Relaxed point defects in GaScO3 (C2/m)

Each is one defect in a periodic cell, named by the atoms that it adds and removes. Nearby atoms may have rearranged, and its site needn't be the most stable one. Unless it was free, the lattice is the bulk crystal's, which may come from another functional.

O in place of one Ga atom (Ga17O55Sc18, charge +1, atomic moments summing to 1.7 μB), loosely relaxed in r2SCAN:
90
Lattice="0 9.5 0 7.6822 4.75 -5.7966 -11.5198 0 -5.8343" pbc="T T T"
O -4.08 12.417 -10.568
O -3.97 9.399 -10.18
Ga -3.02 11.006 -10.009
O -3.921 6.299 -9.901
Ga -2.869 7.955 -9.865
O -3.251 5.068 -9.635
O -6.364 4.722 -9.293
O -0.007 6.352 -9.259
O -6.34 7.874 -9.288
O 0.006 9.487 -9.268
O -6.353 11.057 -9.289
O 0.015 12.657 -9.258
O -2.713 4.98 -8.368
O -2.616 11.138 -8.223
O -2.483 7.948 -8.097
Ga -5.897 4.758 -7.522
Ga 0.485 6.346 -7.498
Ga -5.897 7.926 -7.511
Ga 0.487 9.491 -7.5
Ga -5.878 11.082 -7.521
Ga 0.513 12.662 -7.5
O -4.905 3.183 -7.34
O -4.924 9.498 -7.262
O 1.432 4.76 -7.234
O -4.937 6.339 -7.246
O 1.447 7.917 -7.229
O 1.437 11.072 -7.239
Sc -9.258 4.738 -6.967
Sc -9.257 1.541 -6.93
Sc -2.896 3.145 -6.899
Sc 3.49 4.742 -6.93
Sc -9.253 7.929 -6.888
Sc 3.517 7.913 -6.922
Sc -2.877 9.554 -6.917
Sc 3.496 11.061 -6.921
Sc -2.932 6.466 -6.776
O -7.19 1.607 -6.226
O -0.864 3.192 -6.238
O -7.211 4.739 -6.226
O 5.532 4.744 -6.185
O -0.867 6.338 -6.206
O -7.211 7.894 -6.215
O 5.572 7.877 -6.182
O -0.842 9.522 -6.19
O 5.511 11.024 -6.221
O -9.294 9.501 -5.562
O -3.004 4.765 -5.484
O -9.348 6.282 -5.454
O -3.007 11.132 -5.45
O -9.365 3.144 -5.444
O 3.388 6.324 -5.41
O -3.012 7.984 -5.39
O 3.402 9.473 -5.425
O 3.365 12.653 -5.441
Sc -7.317 3.16 -4.742
Sc -0.939 4.756 -4.713
Sc -7.338 6.327 -4.72
Sc 5.356 6.295 -4.716
Sc -0.939 7.939 -4.684
Sc -7.423 9.506 -4.723
Sc 5.47 9.468 -4.71
Sc -0.937 11.089 -4.695
Sc 5.361 12.63 -4.734
O -5.263 3.178 -4.439
O 1.105 4.747 -4.394
O -5.265 6.336 -4.417
O 1.097 7.909 -4.381
O -5.308 9.521 -4.412
O 1.106 11.079 -4.393
Ga -4.357 1.584 -4.141
Ga 2.05 3.161 -4.124
Ga -4.329 4.755 -4.149
Ga 2.045 6.331 -4.115
Ga -4.386 7.947 -4.118
Ga 2.061 9.491 -4.145
O -1.251 6.341 -3.452
O -1.244 3.171 -3.448
O -1.209 9.509 -3.408
O -3.854 1.578 -2.381
O 2.561 3.156 -2.374
O -3.843 4.734 -2.389
O 2.544 6.33 -2.361
O -3.868 7.911 -2.368
O 2.529 9.471 -2.385
Ga -0.763 3.154 -1.673
Ga -0.812 6.29 -1.676
Ga -0.769 9.505 -1.623
O 0.174 4.74 -1.405
O 0.163 1.581 -1.312
O 0.121 7.875 -1.266

O in place of one Ga atom (Ga17O55Sc18, charge -1), loosely relaxed in r2SCAN:
90
Lattice="0 9.5 0 7.6822 4.75 -5.7966 -11.5198 0 -5.8343" pbc="T T T"
O -4.152 12.418 -10.287
O -3.978 9.422 -10.173
Ga -3.057 11.066 -9.976
O -3.991 6.343 -9.857
Ga -2.936 7.93 -9.869
O -2.973 5.289 -9.623
O -6.418 4.743 -9.267
O 0.017 6.34 -9.263
O -6.354 7.877 -9.297
O 0.021 9.486 -9.271
O -6.482 11.016 -9.279
O 0.018 12.653 -9.263
O -2.835 4.923 -8.218
O -2.538 11.089 -8.187
O -2.487 7.943 -8.098
Ga -5.877 4.757 -7.523
Ga 0.491 6.338 -7.5
Ga -5.908 7.923 -7.521
Ga 0.493 9.489 -7.504
Ga -5.907 11.075 -7.545
Ga 0.515 12.661 -7.506
O -4.95 3.154 -7.27
O -4.934 9.499 -7.277
O 1.444 4.755 -7.233
O -4.967 6.353 -7.187
O 1.456 7.913 -7.239
O 1.445 11.07 -7.24
Sc -2.908 3.176 -6.997
Sc -9.258 1.522 -6.93
Sc -9.262 4.736 -6.95
Sc 3.516 4.732 -6.904
Sc -9.301 7.932 -6.904
Sc 3.53 7.905 -6.92
Sc -2.879 9.545 -6.912
Sc 3.519 11.07 -6.907
Sc -2.932 6.434 -6.805
O -7.196 1.611 -6.223
O -0.86 3.193 -6.246
O -7.213 4.733 -6.224
O 5.556 4.743 -6.197
O -0.849 6.345 -6.199
O -7.21 7.876 -6.221
O 5.577 7.878 -6.19
O -0.83 9.51 -6.189
O 5.53 11.029 -6.229
O -9.259 9.48 -5.646
O -3.002 4.753 -5.463
O -3.013 11.132 -5.453
O 3.371 12.65 -5.451
O -9.382 3.142 -5.431
O -9.372 6.283 -5.447
O 3.406 6.321 -5.413
O -3.008 7.975 -5.379
O 3.399 9.471 -5.444
Sc -7.462 9.495 -4.758
Sc -7.335 3.153 -4.743
Sc -0.943 4.754 -4.726
Sc -7.356 6.327 -4.74
Sc 5.422 6.273 -4.697
Sc -0.943 7.933 -4.673
Sc 5.479 9.482 -4.703
Sc -0.955 11.098 -4.719
Sc 5.506 12.628 -4.687
O -5.276 3.176 -4.408
O 1.11 4.743 -4.4
O -5.276 6.33 -4.387
O 1.109 7.899 -4.422
O -5.317 9.512 -4.422
O 1.101 11.082 -4.405
Ga -4.362 1.578 -4.154
Ga 2.059 9.492 -4.162
Ga 2.075 3.157 -4.13
Ga -4.328 4.749 -4.143
Ga 2.064 6.325 -4.116
Ga -4.389 7.943 -4.123
O -1.245 3.173 -3.454
O -1.278 6.322 -3.463
O -1.243 9.533 -3.438
O -3.865 1.569 -2.385
O 2.537 3.161 -2.369
O -3.841 4.732 -2.382
O 2.561 6.309 -2.367
O -3.864 7.913 -2.371
O 2.538 9.473 -2.417
Ga -0.758 3.161 -1.68
Ga -0.788 6.322 -1.683
Ga -0.756 9.496 -1.652
O 0.165 7.898 -1.497
O 0.174 4.749 -1.422
O 0.163 1.585 -1.34

O in place of one Ga atom (Ga17O55Sc18, charge -3), loosely relaxed in r2SCAN:
90
Lattice="0 9.5 0 7.6822 4.75 -5.7966 -11.5198 0 -5.8343" pbc="T T T"
O -4.159 12.417 -10.31
O -4.011 9.479 -10.199
O -4.142 6.518 -9.969
Ga -3.037 11.092 -9.95
Ga -2.973 7.965 -9.925
O -6.433 4.762 -9.278
O 0.095 6.38 -9.292
O -6.477 7.939 -9.286
O 0.057 9.492 -9.297
O -6.493 11.056 -9.278
O 0.115 12.608 -9.345
O -3.283 5.571 -9.174
O -2.407 7.984 -8.186
O -2.484 11.023 -8.185
O -1.69 4.516 -7.804
Ga -5.808 4.771 -7.558
Ga -5.869 11.102 -7.555
Ga 0.47 6.357 -7.504
Ga -5.888 7.916 -7.541
Ga 0.47 9.545 -7.506
Ga 0.278 12.772 -7.536
O -4.873 3.173 -7.319
O 1.437 7.952 -7.253
O -4.926 9.504 -7.312
O 1.369 11.156 -7.262
O 1.396 4.76 -7.24
Sc -2.751 6.175 -7.242
O -4.921 6.364 -7.201
Sc -2.773 3.14 -6.961
Sc -9.252 4.745 -6.97
Sc -9.268 1.526 -6.918
Sc 3.461 4.732 -6.922
Sc -9.304 7.943 -6.878
Sc 3.488 7.921 -6.929
Sc -2.867 9.463 -6.895
Sc 3.425 11.097 -6.94
O -7.187 1.616 -6.251
O -7.189 4.728 -6.279
O -7.214 7.888 -6.254
O 5.515 4.764 -6.193
O 5.543 7.908 -6.186
O -0.825 9.493 -6.161
O 5.484 11.049 -6.242
O -0.789 6.403 -6.149
O -0.764 3.024 -6.02
O -9.288 9.501 -5.618
O -9.378 3.165 -5.46
O -3.004 4.737 -5.477
O -9.366 6.283 -5.453
O 3.359 9.492 -5.453
O 3.342 12.659 -5.455
O 3.349 6.332 -5.43
O -3.005 7.919 -5.434
O -2.997 11.054 -5.406
Sc -7.319 3.169 -4.768
Sc -0.986 4.735 -4.756
Sc -7.315 6.317 -4.784
Sc 5.386 6.323 -4.685
Sc -1.016 7.894 -4.692
Sc -7.488 9.496 -4.74
Sc 5.448 9.515 -4.701
Sc 5.499 12.654 -4.702
Sc -0.98 11.048 -4.626
O -5.323 9.491 -4.451
O -5.263 3.168 -4.446
O 1.081 4.735 -4.388
O -5.274 6.308 -4.4
O 1.075 7.9 -4.402
O 1.092 11.051 -4.352
Ga -4.379 1.557 -4.165
Ga -4.31 4.746 -4.181
Ga -4.372 7.914 -4.185
Ga 2.033 3.145 -4.146
Ga 2.016 6.324 -4.125
Ga 2.043 9.467 -4.146
O -1.296 3.178 -3.406
O -1.293 6.287 -3.445
O -1.284 9.465 -3.377
O -3.911 1.576 -2.385
O 2.509 3.161 -2.382
O -3.895 4.746 -2.39
O 2.528 6.325 -2.376
O -3.892 7.926 -2.4
O 2.517 9.472 -2.398
Ga -0.775 3.173 -1.655
Ga -0.81 6.319 -1.672
Ga -0.767 9.485 -1.612
O 0.156 7.888 -1.461
O 0.149 1.587 -1.352
O 0.171 4.753 -1.4

O in place of one Ga atom (Ga17O55Sc18, charge -5), loosely relaxed in r2SCAN:
90
Lattice="0 9.5 0 7.6822 4.75 -5.7966 -11.5198 0 -5.8343" pbc="T T T"
O -4.091 12.543 -10.249
O -3.918 9.607 -9.987
Ga -3.107 7.863 -9.93
Ga -2.987 11.192 -9.874
O 0.077 6.303 -9.274
O -6.417 7.834 -9.287
O 0.099 9.499 -9.29
O -6.405 10.921 -9.316
O 0.065 12.61 -9.276
O -6.414 4.641 -9.21
O -3.961 6.338 -9.169
O -2.274 8.022 -8.19
O -2.398 11.078 -8.12
O -2.156 4.62 -7.957
Ga -5.876 10.97 -7.572
Ga -5.866 4.636 -7.482
Ga 0.438 6.284 -7.487
Ga -5.873 7.806 -7.532
Ga 0.481 9.506 -7.502
Ga 0.455 12.662 -7.489
O -4.903 3.054 -7.272
Sc -2.926 6.247 -7.287
O 1.439 4.727 -7.217
O 1.351 7.889 -7.239
O -4.911 9.394 -7.247
O 1.414 11.091 -7.203
Sc -9.278 1.504 -6.905
Sc -2.807 3.174 -6.919
Sc -9.275 4.72 -6.907
O -5.06 6.222 -6.932
Sc -9.293 7.927 -6.873
Sc 3.428 7.903 -6.911
Sc -2.828 9.468 -6.936
Sc 3.501 11.056 -6.89
Sc 3.55 4.755 -6.835
O 5.294 8.325 -6.656
O -7.183 1.566 -6.244
O -7.235 4.668 -6.21
O 5.619 4.758 -6.152
O -0.833 6.311 -6.162
O -7.218 7.882 -6.238
O 5.547 11.076 -6.228
O -0.775 3.098 -6.097
O -0.799 9.498 -6.15
O -9.303 9.485 -5.585
O -9.368 3.121 -5.423
O -3.017 4.718 -5.397
O -9.348 6.31 -5.421
O 3.405 6.326 -5.426
O 7.074 7.54 -5.42
O -3.003 7.905 -5.449
O 3.361 9.491 -5.428
O -2.977 11.039 -5.368
O 3.371 12.655 -5.412
Sc -7.301 6.318 -4.772
Sc 5.652 9.302 -4.843
Sc -7.376 3.127 -4.725
Sc -0.988 4.715 -4.7
Sc -0.985 7.864 -4.747
Sc -7.473 9.463 -4.744
Sc 5.534 12.556 -4.652
Sc -0.955 11.057 -4.613
Sc 5.888 6.206 -4.477
O -5.3 3.145 -4.449
O 1.116 4.754 -4.369
O 1.109 7.882 -4.367
O -5.319 9.478 -4.422
O 1.126 11.052 -4.389
O -5.3 6.377 -4.316
Ga -4.378 1.554 -4.156
Ga -4.392 4.763 -4.189
Ga 2.046 3.152 -4.111
Ga 2.119 6.319 -4.105
Ga -4.315 7.935 -4.138
Ga 2.082 9.47 -4.12
O -1.158 3.155 -3.394
O -1.315 6.301 -3.449
O -1.32 9.414 -3.435
O -3.93 1.543 -2.378
O 2.54 3.15 -2.351
O -4.126 4.782 -2.401
O 2.59 9.446 -2.38
O 2.573 6.298 -2.334
O -3.855 7.93 -2.349
Ga -0.791 6.284 -1.693
Ga -0.765 9.423 -1.674
O 0.244 1.459 -1.647
Ga -0.729 3.105 -1.526
O 0.184 7.847 -1.484
O 0.217 4.765 -1.424

O in place of one Ga atom (Ga17O55Sc18, charge +2, atomic moments summing to 0.8 μB), loosely relaxed in r2SCAN:
90
Lattice="0 9.5 0 7.6822 4.75 -5.7966 -11.5198 0 -5.8343" pbc="T T T"
O -4.069 12.454 -10.54
O -3.963 9.412 -10.181
Ga -3.028 11.019 -10.001
O -3.883 6.285 -9.934
Ga -2.856 7.986 -9.86
O -3.193 5.097 -9.67
O -6.366 4.725 -9.289
O -0.008 6.34 -9.259
O -6.343 7.87 -9.285
O -0.005 9.484 -9.275
O -6.369 11.057 -9.287
O 0.014 12.665 -9.257
O -2.657 5.008 -8.435
O -2.614 11.138 -8.218
O -2.486 7.942 -8.097
Ga -5.903 4.754 -7.521
Ga 0.481 6.345 -7.488
Ga -5.9 7.928 -7.512
Ga 0.482 9.49 -7.501
Ga -5.881 11.074 -7.524
Ga 0.505 12.66 -7.489
O -4.913 3.179 -7.33
O -4.937 6.336 -7.258
O 1.431 4.758 -7.242
O 1.443 7.915 -7.23
O -4.926 9.495 -7.247
O 1.432 11.071 -7.241
Sc -9.267 1.6 -6.996
Sc -9.271 4.738 -6.956
Sc -9.271 7.866 -6.954
Sc -2.903 3.122 -6.87
Sc 3.492 4.74 -6.935
Sc 3.514 7.917 -6.923
Sc -2.874 9.55 -6.914
Sc 3.493 11.057 -6.919
Sc -2.935 6.469 -6.763
O -7.219 1.569 -6.231
O -0.871 3.19 -6.231
O -7.221 4.738 -6.225
O 5.529 4.746 -6.186
O -0.876 6.332 -6.204
O -7.242 7.927 -6.221
O 5.566 7.874 -6.178
O -0.842 9.52 -6.187
O 5.509 11.029 -6.207
O -9.373 3.132 -5.457
O -3.02 4.76 -5.492
O -9.365 6.295 -5.466
O -9.287 9.504 -5.534
O 3.379 6.321 -5.413
O -3.008 7.979 -5.391
O 3.406 9.472 -5.414
O -3.001 11.125 -5.445
O 3.364 12.654 -5.441
Sc -7.32 3.155 -4.744
Sc -0.957 4.754 -4.705
Sc -7.352 6.33 -4.721
Sc 5.334 6.293 -4.722
Sc -0.936 7.939 -4.682
Sc -7.308 9.503 -4.674
Sc 5.471 9.464 -4.707
Sc -0.929 11.083 -4.688
Sc 5.355 12.637 -4.732
O -5.27 3.168 -4.44
O 1.087 4.744 -4.398
O -5.277 6.342 -4.429
O 1.101 7.912 -4.358
O -5.269 9.519 -4.391
O 1.113 11.073 -4.37
Ga -4.344 4.756 -4.152
Ga -4.331 1.597 -4.125
Ga 2.038 3.168 -4.147
Ga 2.029 6.321 -4.136
Ga -4.362 7.928 -4.105
Ga 2.069 9.489 -4.133
O -1.25 3.166 -3.445
O -1.257 6.343 -3.446
O -1.214 9.506 -3.406
O -3.842 1.582 -2.371
O 2.563 3.172 -2.391
O -3.853 4.736 -2.394
O 2.549 6.314 -2.379
O -3.857 7.903 -2.359
O 2.534 9.47 -2.355
Ga -0.775 3.154 -1.669
Ga -0.82 6.291 -1.669
Ga -0.776 9.503 -1.623
O 0.174 4.739 -1.41
O 0.172 1.58 -1.317
O 0.129 7.877 -1.269

O in place of one Ga atom (Ga17O55Sc18, charge -2, atomic moments summing to 0.9 μB), loosely relaxed in r2SCAN:
90
Lattice="0 9.5 0 7.6822 4.75 -5.7966 -11.5198 0 -5.8343" pbc="T T T"
O -4.178 6.601 -10.315
O -4.01 9.547 -10.189
O -4.119 12.53 -10.23
Ga -3.076 7.953 -9.961
Ga -3.057 11.141 -9.931
O -6.462 4.754 -9.279
O 0.081 6.332 -9.263
O -6.493 7.945 -9.28
O 0.035 9.488 -9.27
O -6.481 11.066 -9.289
O 0.057 12.64 -9.273
O -2.575 5.507 -8.968
O -2.526 7.992 -8.185
O -2.197 4.552 -8.082
O -2.547 11.066 -8.139
Ga -5.903 4.744 -7.553
Ga -5.904 7.9 -7.552
Ga -5.92 11.076 -7.556
Ga 0.532 6.325 -7.494
Ga 0.482 9.494 -7.499
Ga 0.489 12.649 -7.501
O -4.931 3.163 -7.282
O -4.912 6.315 -7.297
O -4.954 9.494 -7.284
O 1.438 4.728 -7.224
O 1.441 7.922 -7.237
O 1.437 11.069 -7.239
Sc -2.858 6.33 -7.002
Sc -9.31 1.526 -6.881
Sc -9.277 4.742 -6.941
Sc 3.516 4.733 -6.891
Sc 3.508 7.914 -6.907
Sc -9.303 7.952 -6.888
Sc -2.897 9.477 -6.915
Sc 3.511 11.085 -6.907
Sc -2.928 3.058 -6.826
O -7.2 1.62 -6.228
O -0.844 3.134 -6.193
O -7.21 4.74 -6.232
O 5.535 4.752 -6.223
O -0.832 6.326 -6.222
O -7.192 7.858 -6.23
O 5.509 7.945 -6.236
O -0.839 9.492 -6.186
O 5.526 11.061 -6.229
O -9.264 9.482 -5.606
O -3.009 7.878 -5.452
O -9.379 3.185 -5.433
O -3.009 4.739 -5.449
O -9.38 6.309 -5.429
O 3.348 6.332 -5.448
O 3.371 9.497 -5.445
O -3.015 11.058 -5.391
O 3.359 12.655 -5.448
Sc -7.453 9.486 -4.772
Sc -7.359 3.155 -4.744
Sc -0.955 4.735 -4.724
Sc -7.359 6.323 -4.746
Sc 5.472 6.338 -4.697
Sc -0.969 7.901 -4.704
Sc 5.46 9.503 -4.695
Sc -0.943 11.063 -4.676
Sc 5.535 12.675 -4.696
O -5.278 3.162 -4.426
O 1.097 4.736 -4.381
O -5.288 6.316 -4.424
O 1.09 7.899 -4.405
O -5.305 9.478 -4.441
O 1.101 11.08 -4.401
Ga -4.34 4.746 -4.151
Ga -4.365 7.907 -4.163
Ga -4.396 1.553 -4.129
Ga 2.079 3.155 -4.113
Ga 2.061 6.323 -4.114
Ga 2.052 9.486 -4.145
O -1.29 3.167 -3.457
O -1.282 6.307 -3.462
O -1.28 9.477 -3.442
O -3.893 1.571 -2.375
O -3.874 4.747 -2.386
O 2.53 6.321 -2.355
O -3.878 7.911 -2.395
O 2.514 9.493 -2.397
O 2.532 3.159 -2.349
Ga -0.798 3.161 -1.676
Ga -0.792 6.317 -1.682
Ga -0.768 9.487 -1.656
O 0.157 1.584 -1.494
O 0.157 7.893 -1.474
O 0.162 4.737 -1.43

O in place of one Ga atom (Ga17O55Sc18, charge -4, atomic moments summing to 0.9 μB), loosely relaxed in r2SCAN:
90
Lattice="0 9.5 0 7.6822 4.75 -5.7966 -11.5198 0 -5.8343" pbc="T T T"
O -4.405 7.405 -11.191
O -4.09 12.527 -10.251
O -3.926 9.589 -10.007
Ga -3.076 7.886 -9.912
Ga -2.989 11.178 -9.881
O -4.118 6.333 -9.361
O -6.447 4.695 -9.253
O 0.081 6.312 -9.27
O -6.484 7.907 -9.282
O 0.089 9.485 -9.281
O -6.415 10.964 -9.313
O 0.068 12.614 -9.264
O -2.357 7.97 -8.166
O -2.412 11.072 -8.122
O -2.251 4.679 -7.971
Ga -5.878 11.009 -7.568
Ga -5.861 4.677 -7.533
Ga 0.458 6.287 -7.488
Ga -5.885 7.852 -7.549
Ga 0.479 9.498 -7.495
Ga 0.468 12.649 -7.482
O -4.91 3.094 -7.286
O -4.913 9.429 -7.257
O 1.436 4.722 -7.212
O 1.366 7.89 -7.228
O 1.428 11.075 -7.22
O -4.973 6.266 -7.104
Sc -2.838 6.262 -7.09
Sc -9.27 1.504 -6.896
Sc -2.819 3.183 -6.935
Sc -9.258 4.718 -6.905
Sc 3.53 4.731 -6.868
Sc -9.285 7.924 -6.869
Sc 3.431 7.907 -6.915
Sc -2.839 9.481 -6.921
Sc 3.508 11.055 -6.879
O 5.33 8.174 -6.514
O -7.177 1.573 -6.236
O -7.2 4.697 -6.221
O 5.586 4.75 -6.193
O -0.816 6.309 -6.153
O -7.199 7.866 -6.23
O -0.807 9.49 -6.153
O 5.551 11.06 -6.222
O -0.782 3.109 -6.11
O -9.285 9.481 -5.58
O -9.352 3.131 -5.408
O -2.991 4.729 -5.386
O -9.345 6.301 -5.417
O 3.414 6.313 -5.408
O -2.984 7.9 -5.427
O 3.364 9.491 -5.433
O -2.977 11.044 -5.375
O 3.375 12.651 -5.423
Sc -7.316 6.314 -4.753
Sc 5.621 9.368 -4.79
Sc -7.349 3.13 -4.734
Sc -0.962 4.703 -4.672
Sc -0.963 7.87 -4.713
Sc -7.461 9.465 -4.738
Sc 5.546 12.596 -4.667
Sc 5.598 6.285 -4.628
Sc -0.952 11.058 -4.621
O -5.281 3.143 -4.44
O 1.125 4.74 -4.36
O -5.283 6.343 -4.393
O 1.121 7.884 -4.37
O -5.31 9.469 -4.426
O 1.13 11.053 -4.398
Ga -4.371 1.545 -4.155
Ga -4.366 4.746 -4.17
Ga 2.068 3.141 -4.104
Ga 2.107 6.314 -4.094
Ga -4.328 7.916 -4.148
Ga 2.091 9.474 -4.115
O -1.179 3.147 -3.378
O -1.278 6.294 -3.431
O -1.313 9.423 -3.434
O -3.939 1.545 -2.373
O -4.037 4.765 -2.389
O -3.873 7.908 -2.363
O 2.588 9.45 -2.372
O 2.553 3.148 -2.343
O 2.562 6.294 -2.329
O 0.255 1.457 -1.655
Ga -0.766 6.271 -1.669
Ga -0.756 9.422 -1.672
Ga -0.717 3.077 -1.527
O 0.189 7.846 -1.472
O 0.21 4.727 -1.381

Sc in place of one O atom (Ga18O53Sc19, charge +1), loosely relaxed in r2SCAN:
90
Lattice="0 9.5 0 7.6822 4.75 -5.7966 -11.5198 0 -5.8343" pbc="T T T"
O -4.046 6.346 -10.181
O -4.041 9.5 -10.238
O -4.046 12.653 -10.182
Ga -3.127 4.749 -9.922
Ga -3.094 7.922 -9.923
Ga -3.092 11.078 -9.925
O -6.377 4.748 -9.317
O -6.432 7.916 -9.286
O -0.166 9.5 -9.285
O -6.434 11.08 -9.285
O -0.085 6.369 -9.244
O -0.093 12.629 -9.246
O -2.647 4.749 -8.157
O -2.669 7.93 -8.142
O -2.67 11.069 -8.143
Ga -5.955 4.749 -7.516
Ga 0.613 6.235 -7.457
Ga -5.928 7.908 -7.514
Ga 0.382 9.505 -7.542
Ga -5.929 11.089 -7.514
Ga 0.601 12.771 -7.46
O 1.402 8.031 -7.258
O 1.405 10.979 -7.262
O -5.004 3.168 -7.218
O -5.003 6.329 -7.218
O -5.006 9.499 -7.23
Sc -9.219 1.652 -6.87
Sc -2.929 3.17 -6.915
Sc -9.307 4.749 -6.898
Sc -2.928 6.328 -6.914
Sc -9.216 7.845 -6.871
Sc 3.387 7.924 -6.883
Sc -2.959 9.499 -6.889
Sc 3.39 11.072 -6.883
Sc 2.598 4.742 -6.621
O 5.838 4.747 -6.334
O -7.254 1.566 -6.198
O -0.93 3.148 -6.2
O -7.281 4.749 -6.213
O -0.928 6.346 -6.201
O -7.253 7.932 -6.199
O 5.509 7.91 -6.217
O -0.918 9.5 -6.191
O 5.509 11.088 -6.217
O -9.439 3.177 -5.424
O -3.042 4.75 -5.402
O -9.437 6.32 -5.425
O 3.384 6.338 -5.399
O -9.489 9.499 -5.448
O 3.36 9.499 -5.395
O 3.381 12.654 -5.395
O -3.055 7.957 -5.326
O -3.058 11.043 -5.327
Sc -1.002 4.748 -4.755
Sc -0.928 7.854 -4.831
Sc -0.929 11.142 -4.83
Sc -7.417 3.172 -4.677
Sc -7.414 6.327 -4.679
Sc 5.434 6.34 -4.731
Sc 5.42 9.499 -4.717
Sc 5.434 12.657 -4.73
O 1.204 4.749 -4.598
Sc -7.49 9.5 -4.624
O 1.094 7.894 -4.409
O -5.413 9.499 -4.35
O 1.092 11.105 -4.41
O -5.353 3.208 -4.343
O -5.349 6.296 -4.338
Ga -4.512 1.605 -4.181
Ga -4.504 7.898 -4.174
Ga 1.986 9.5 -4.166
Ga 2.063 3.142 -4.08
Ga -4.342 4.75 -4.086
Ga 2.066 6.357 -4.084
O -1.276 3.139 -3.467
O -1.275 6.355 -3.467
O -1.009 9.496 -3.372
O -3.976 1.466 -2.354
O 2.583 3.188 -2.345
O -3.821 4.749 -2.332
O 2.584 6.31 -2.347
O -3.972 8.047 -2.345
Sc -2.65 9.51 -2.315
O 2.112 9.499 -2.315
Ga -0.826 3.201 -1.691
Ga -0.827 6.294 -1.691
Ga -0.06 9.495 -1.677
O 0.165 4.748 -1.494
O 0.255 1.744 -1.353
O 0.259 7.748 -1.352

Sc in place of one O atom (Ga18O53Sc19, charge +3), loosely relaxed in r2SCAN:
90
Lattice="0 9.5 0 7.6822 4.75 -5.7966 -11.5198 0 -5.8343" pbc="T T T"
O -4.013 6.312 -10.162
O -4.01 9.425 -10.191
O -3.988 12.634 -10.203
Ga -3.035 7.871 -10.011
Ga -3.051 4.721 -9.94
Ga -3.087 11.029 -9.93
O -6.418 4.73 -9.292
O 0.041 6.381 -9.29
O -6.469 7.859 -9.284
O -6.381 11.033 -9.272
O 0.018 12.628 -9.19
O -0.048 9.275 -9.106
O -2.584 4.752 -8.167
O -2.4 7.843 -8.208
O -2.601 11.011 -8.164
Ga -0.544 7.561 -8.046
Ga -5.912 4.71 -7.528
Ga -5.999 7.877 -7.501
Ga -5.835 11.034 -7.524
Ga 0.629 9.751 -7.397
Ga 0.721 13.002 -7.441
O -4.93 3.142 -7.254
O -4.989 6.318 -7.278
O 1.371 7.99 -7.264
O -4.945 9.409 -7.286
O 1.562 11.249 -7.245
Sc -9.228 1.542 -7.012
Sc -2.807 3.129 -6.958
Sc 3.802 4.612 -6.977
Sc 3.62 7.951 -6.971
Sc -9.281 4.692 -6.885
Sc -3.018 6.248 -6.87
Sc -2.938 9.499 -6.866
Sc 3.582 11.061 -6.912
Sc -9.285 7.893 -6.838
Sc 1.201 6.15 -6.432
O -0.792 6.454 -6.351
O -7.202 1.514 -6.26
O -0.81 3.164 -6.174
O -7.221 4.736 -6.199
O 5.663 4.726 -6.186
O 5.57 7.858 -6.205
O -0.82 9.43 -6.246
O 5.593 11.04 -6.168
O -7.252 7.867 -6.133
O -9.355 3.109 -5.464
O 3.245 6.26 -5.521
O 3.397 9.444 -5.454
O -2.992 4.735 -5.432
O -9.405 6.268 -5.387
O -3.019 7.868 -5.438
O -9.402 9.497 -5.437
O -2.994 11.031 -5.414
O 3.455 12.662 -5.447
Sc -7.23 3.101 -4.918
Sc -1.037 4.657 -4.65
Sc 5.486 6.302 -4.684
Sc 5.438 9.456 -4.679
Sc -0.924 11.066 -4.746
Sc 5.479 12.616 -4.659
O 1.141 4.837 -4.581
Sc -7.41 6.305 -4.627
Sc -1.024 7.899 -4.637
Sc -7.392 9.457 -4.641
O 1.141 7.756 -4.498
O -5.248 3.131 -4.424
O -5.33 6.27 -4.397
O -5.309 9.445 -4.404
O 1.136 11.031 -4.441
Ga -4.368 1.523 -4.15
Ga 2.063 3.144 -4.211
Ga -4.35 4.719 -4.154
Ga -4.388 7.855 -4.156
Ga 2.055 9.42 -4.161
Ga 2.205 6.306 -3.927
O -1.26 6.285 -3.459
O -1.252 3.109 -3.425
O -1.219 9.496 -3.435
O 2.492 3.178 -2.427
O -3.808 4.738 -2.407
O -3.723 7.848 -2.441
O 2.5 9.405 -2.386
O -4.061 1.513 -2.335
O 2.676 6.299 -2.233
Ga -0.723 3.127 -1.661
Ga -0.777 6.293 -1.678
Ga -0.659 9.47 -1.681
O 0.194 4.725 -1.453
O 0.206 7.852 -1.456
O 0.228 1.563 -1.392
